Relaxed structures from a DFT study of interstitial O in a stack of amorphous HfO2 between Ru(0001) electrodes

They can include metastable forms and reference structures, such as a clean host or a free molecule. Learned potentials proposed many of the starting structures, and made any amorphous part.

A periodic cell (Hf43O87Ru75), relaxed in r2SCAN:
205
Lattice="9.7515 0 0 0.3751 9.7442 0 0.8912 0.2495 27.3937" pbc="T T T"
Ru 2.085 0.914 0.024
Ru 7.335 2.232 0.042
Ru 5.53 4.106 0.032
Ru 8.082 4.731 0.038
Ru 0.184 2.778 0.078
Ru 3.579 0.431 2.028
Ru 6.206 1.087 2.036
Ru 4.327 3.042 2.029
Ru 2.461 5.012 1.967
Ru 5.068 5.662 2.008
Ru 7.704 6.28 2.029
Ru 0.592 6.931 1.984
Ru 3.212 7.585 1.981
Ru 5.844 8.242 1.999
Ru 8.453 8.886 2.034
Ru 1.325 9.536 2.027
Ru 8.833 1.73 2.099
Ru 1.702 2.396 2.1
Ru 6.965 3.676 2.123
Ru 9.59 4.351 2.086
Ru 9.194 0.212 4.197
Ru 2.077 0.86 4.18
Ru 4.702 1.515 4.17
Ru 7.324 2.141 4.2
Ru 9.932 2.835 4.195
Ru 2.814 3.514 4.172
Ru 5.43 4.143 4.167
Ru 8.092 4.787 4.189
Ru 0.969 5.438 4.176
Ru 3.56 6.077 4.168
Ru 6.192 6.736 4.165
Ru 8.845 7.388 4.179
Ru 1.709 8.018 4.176
Ru 4.324 8.669 4.168
Ru 6.955 9.314 4.184
Ru 3.555 0.433 6.32
Ru 6.177 1.082 6.343
Ru 1.658 2.389 6.278
Ru 4.297 3.044 6.277
Ru 6.932 3.667 6.3
Ru 9.584 4.352 6.339
Ru 5.066 5.648 6.302
Ru 7.685 6.3 6.274
Ru 0.568 6.936 6.334
Ru 3.182 7.575 6.347
Ru 5.806 8.259 6.303
Ru 1.315 9.528 6.324
Ru 8.82 1.726 6.351
Ru 2.449 4.995 6.364
Ru 8.448 8.882 6.372
Ru 4.702 1.573 8.335
Ru 5.461 4.116 8.335
Ru 7.969 4.793 8.293
Ru 6.183 6.696 8.306
Ru 2.071 0.926 8.362
Ru 7.25 2.172 8.381
Ru 9.847 2.853 8.404
Ru 2.795 3.407 8.355
Ru 8.75 7.311 8.422
Ru 1.676 8.023 8.354
Ru 4.282 8.667 8.432
Ru 6.934 9.374 8.417
Ru 9.224 0.198 8.454
Ru 1.016 5.486 8.471
Ru 3.629 6.036 8.475
O 2.285 2.187 10.083
O 6.701 0.302 10.39
O 9.358 3.017 10.435
O 8.14 6.854 10.433
O 4.076 8.59 10.499
O 9.235 0.251 10.569
O 1.408 5.467 10.639
O 3.921 5.908 10.72
Hf 9.166 4.938 10.948
Hf 2.37 7.5 11.023
Hf 5.972 6.288 11.067
Hf 4.882 0.317 11.193
Hf 3.066 3.915 11.182
Hf 0.782 1.532 11.436
Hf 8.413 8.642 11.496
O 4.426 2.289 11.651
O 7.181 4.828 11.683
O 6.307 8.166 11.777
O 10.206 7.64 11.855
O 2.285 9.612 11.963
O 1.528 3.296 12.287
O 3.815 4.358 12.961
O 9.428 4.936 12.977
O 2.617 7.136 13.112
O 4.668 0.217 13.245
O 5.558 6.216 13.164
O 9.574 1.681 13.327
O 7.879 9.567 13.326
O 8.209 7.105 13.393
Hf 10.256 6.753 13.729
Hf 4.613 2.572 13.769
O 6.489 3.162 13.832
Hf 7.464 4.872 13.789
Hf 6.397 8.057 13.901
Hf 2.994 9.418 13.875
O 2.551 1.711 13.978
Hf 1.039 3.057 14.332
Hf 3.838 5.955 14.373
O 0.918 8.777 14.486
O 1.738 5.119 14.565
Hf 8.63 0.614 14.812
O 4.483 8.032 14.752
O 8.876 3.958 15.26
O 4.409 4.244 15.306
O 6.841 6.125 15.288
O 4.592 1.609 15.698
O 9.745 6.634 15.818
O 6.685 8.734 15.873
O 2.843 9.572 15.94
O 10.058 1.63 15.987
O 7.49 1.578 16.18
O 2.776 6.821 16.209
O 2.096 3.202 16.26
O 9.059 8.978 16.478
Hf 4.847 9.465 16.493
Hf 1.306 8.381 16.578
Hf 1.492 5.178 16.66
Hf 7.819 7.106 16.718
Hf 4.184 3.182 16.966
Hf 8.113 3.401 17.033
O 6.098 3.614 17.677
O 5.44 6.573 17.701
Hf 1.145 1.987 17.817
Hf 7.619 0.307 17.918
O 10.075 3.976 17.928
O 3.245 4.82 17.858
O 8.013 5.406 17.881
O 5.66 0.688 17.998
O 1.156 6.715 18.089
O 4.014 8.828 18.187
O 1.202 9.677 18.206
O 3.161 1.848 18.263
Hf 3.483 6.844 18.387
O 8.629 2.01 18.483
O 7.655 8.129 18.494
Hf 6.145 5.241 18.965
Hf 4.442 0.784 19.638
Hf 9.685 5.539 19.672
O 4.418 6.076 20.071
O 2.545 7.605 20.052
O 8.741 9.788 20.062
O 7.427 6.193 20.247
Hf 1.133 9.036 20.211
O 1.641 4.848 20.285
O 0.749 1.616 20.424
O 8.563 3.985 20.363
O 5.653 8.762 20.416
O 9.625 7.451 20.462
O 6.244 1.458 20.643
O 5.729 4.089 20.626
Hf 7.587 8.158 20.693
Hf 8.422 2.043 20.794
O 3.308 9.761 20.79
O 3.692 2.496 20.878
Hf 3.315 4.59 21.259
Hf 4.116 7.802 21.39
Hf 2.102 1.486 22.039
Hf 7.073 5.069 21.98
Hf 5.399 2.442 22.213
O 5.951 6.879 22.215
O 1.336 9.318 22.225
O 3.013 6.26 22.411
O 7.38 3.071 22.455
O 8.92 5.676 22.51
O 8.927 1.315 22.732
O 2.076 3.483 22.686
O 7.811 8.595 22.771
O 4.831 4.273 22.9
O 4.046 1.174 23.005
O 4.135 8.349 23.384
Hf 9.542 9.165 23.566
O 10.377 7.405 24.049
O 1.756 1.312 24.129
O 6.968 5.376 24.117
Hf 6.199 7.482 24.154
Hf 2.65 6.903 24.273
Hf 8.037 2.246 24.35
O 6.03 2.383 24.408
Hf 9.134 5.817 24.442
O 9.373 3.707 24.488
Hf 3.541 0.24 24.724
Hf 1.662 3.28 24.668
Hf 5.344 4.3 24.927
O 4.579 6.299 25.041
O 1.579 5.354 25.065
O 8.616 0.475 25.21
O 3.554 3.516 25.269
O 7.933 7.374 25.291
O 2.578 8.605 25.339
O 5.682 9.116 25.287
Ru 1.791 5.619 27.284
Ru 4.501 6.319 27.267
Ru 7.19 6.958 27.316
Ru 5.286 8.952 27.334
Ru 7.907 9.614 27.346
Ru 10.091 0.513 27.368
Ru 5.623 1.815 27.358
Ru 3.683 3.678 27.356
Ru 9.717 7.582 27.383
Ru 2.61 8.331 27.35

A periodic cell (Hf43O86Ru75), relaxed in r2SCAN:
204
Lattice="9.7515 0 0 0.3751 9.7442 0 0.8912 0.2495 27.3937" pbc="T T T"
Ru 9.473 0.36 0.04
Ru 2.317 0.993 0.039
Ru 7.576 2.323 0.034
Ru 5.763 4.203 0.01
Ru 9.083 7.434 0.024
Ru 1.939 8.156 0.005
Ru 0.407 2.868 0.118
Ru 8.314 4.837 0.061
Ru 3.837 0.527 2.045
Ru 6.452 1.184 2.029
Ru 4.579 3.139 2.029
Ru 2.711 5.113 1.99
Ru 5.322 5.767 1.999
Ru 7.944 6.385 2.043
Ru 0.834 7.027 2.031
Ru 3.47 7.685 2.004
Ru 6.093 8.34 1.992
Ru 9.078 1.824 2.128
Ru 1.955 2.48 2.141
Ru 7.216 3.771 2.135
Ru 9.84 4.447 2.116
Ru 8.696 8.979 2.057
Ru 1.593 9.631 2.063
Ru 9.451 0.31 4.221
Ru 2.345 0.967 4.21
Ru 4.973 1.615 4.187
Ru 7.582 2.246 4.223
Ru 0.456 2.921 4.226
Ru 3.081 3.618 4.172
Ru 5.694 4.264 4.162
Ru 8.345 4.894 4.208
Ru 1.244 5.548 4.191
Ru 3.839 6.181 4.181
Ru 6.45 6.84 4.184
Ru 9.098 7.487 4.202
Ru 1.967 8.12 4.21
Ru 4.596 8.772 4.195
Ru 7.201 9.42 4.201
Ru 1.961 2.491 6.3
Ru 4.582 3.156 6.273
Ru 7.172 3.783 6.295
Ru 9.853 4.445 6.319
Ru 2.709 5.101 6.347
Ru 7.954 6.406 6.303
Ru 3.46 7.697 6.339
Ru 3.827 0.526 6.355
Ru 6.457 1.188 6.367
Ru 9.097 1.84 6.389
Ru 5.341 5.752 6.36
Ru 0.825 7.049 6.37
Ru 6.055 8.344 6.377
Ru 8.689 8.997 6.393
Ru 1.567 9.648 6.36
Ru 3.129 3.585 8.314
Ru 8.341 4.791 8.302
Ru 2.322 1.007 8.421
Ru 4.965 1.713 8.367
Ru 7.546 2.341 8.399
Ru 5.668 4.207 8.365
Ru 6.523 6.843 8.432
Ru 9.065 7.432 8.408
Ru 1.954 8.157 8.39
Ru 9.433 0.254 8.501
Ru 0.454 2.931 8.495
Ru 1.23 5.541 8.451
Ru 3.837 6.161 8.5
Ru 4.518 8.785 8.475
Ru 7.113 9.482 8.45
O 8.823 3.637 9.943
O 1.689 2.113 10.114
O 7.637 7.055 10.368
O 6.471 0.257 10.566
O 1.259 5.332 10.639
O 9.212 0.236 10.838
O 3.694 5.939 10.791
Hf 2.091 7.29 10.906
Hf 8.897 5.414 10.987
Hf 4.55 0.197 11.128
Hf 2.721 3.831 11.103
Hf 5.682 6.243 11.071
Hf 8.154 8.749 11.525
O 4.015 2.114 11.582
O 6.998 4.83 11.616
O 9.916 7.353 11.685
O 2.581 9.282 11.731
Hf 0.91 1.239 11.787
O 5.708 8.111 11.863
O 1.185 3.206 12.263
O 3.512 4.212 12.911
O 9.191 4.885 12.986
O 2.328 7.061 13.136
O 5.375 5.999 13.177
O 7.978 7.061 13.151
O 4.4 0.234 13.312
O 9.233 1.63 13.359
O 7.598 9.483 13.38
O 2.052 1.409 13.707
Hf 4.362 2.426 13.693
O 6.212 3.029 13.686
Hf 7.2 4.742 13.7
Hf 10.032 6.663 13.755
Hf 6.225 7.902 13.922
Hf 2.876 9.123 13.851
Hf 0.713 3 14.326
Hf 3.604 5.806 14.311
O 10.424 8.708 14.409
O 1.493 5.028 14.549
O 4.309 7.847 14.704
Hf 8.387 0.546 14.842
O 8.623 3.844 15.222
O 6.772 6.122 15.187
O 4.261 4.185 15.272
O 4.305 1.569 15.639
O 9.545 6.579 15.804
O 6.469 8.658 15.864
O 2.67 9.454 15.867
O 9.838 1.567 16.001
O 7.27 1.517 16.21
O 1.917 3.114 16.186
O 2.58 6.738 16.158
O 8.865 8.908 16.509
Hf 4.669 9.433 16.474
Hf 1.334 5.103 16.648
Hf 1.119 8.305 16.567
Hf 7.594 7.042 16.758
Hf 4.025 3.131 16.942
Hf 7.953 3.327 17.045
O 5.931 3.545 17.683
O 5.336 6.489 17.664
Hf 0.99 1.917 17.816
O 3.073 4.754 17.804
O 7.856 5.324 17.849
O 9.932 3.912 17.915
Hf 7.448 0.257 17.964
O 5.475 0.646 17.97
O 1.014 6.656 18.072
O 3.848 8.732 18.121
O 3.011 1.793 18.24
O 1.07 9.609 18.183
Hf 3.351 6.775 18.369
O 8.492 1.951 18.489
O 7.474 8.086 18.516
Hf 6.022 5.17 18.986
Hf 4.331 0.788 19.666
Hf 9.596 5.496 19.698
O 4.31 6.012 20.038
O 2.444 7.561 20.038
O 8.619 9.739 20.066
O 7.355 6.119 20.217
Hf 1.03 8.997 20.219
O 1.56 4.82 20.287
O 10.408 1.564 20.404
O 8.496 3.926 20.381
O 9.515 7.419 20.439
O 5.54 8.746 20.385
O 6.143 1.435 20.626
O 5.667 4.043 20.647
Hf 7.459 8.086 20.702
Hf 8.346 1.982 20.82
O 3.207 9.726 20.787
O 3.608 2.468 20.87
Hf 3.209 4.545 21.31
Hf 4.028 7.766 21.379
Hf 7.044 5.018 21.979
Hf 2.009 1.438 22.073
Hf 5.333 2.427 22.229
O 5.918 6.858 22.158
O 1.233 9.28 22.221
O 2.958 6.236 22.422
O 7.321 3.019 22.461
O 8.894 5.672 22.476
O 2.016 3.441 22.698
O 7.71 8.6 22.73
O 8.891 1.282 22.755
O 4.782 4.253 22.915
O 3.975 1.161 22.994
O 4.084 8.343 23.351
Hf 9.426 9.106 23.584
O 6.96 5.345 24.089
O 10.389 7.406 24.067
Hf 6.192 7.475 24.118
O 1.721 1.283 24.158
Hf 2.657 6.904 24.302
Hf 7.995 2.228 24.381
O 5.988 2.367 24.433
Hf 9.142 5.795 24.424
O 9.365 3.68 24.466
Hf 1.645 3.254 24.73
Hf 3.549 0.245 24.751
Hf 5.343 4.304 24.948
O 4.611 6.314 25.033
O 1.595 5.339 25.054
O 8.454 0.42 25.189
O 7.956 7.39 25.156
O 5.692 9.102 25.239
O 3.559 3.515 25.299
O 2.628 8.595 25.39
Ru 2.014 5.706 27.321
Ru 4.716 6.389 27.28
Ru 7.437 7.065 27.279
Ru 5.51 9.047 27.325
Ru 8.163 9.726 27.32
Ru 5.871 1.908 27.352
Ru 3.886 3.767 27.382
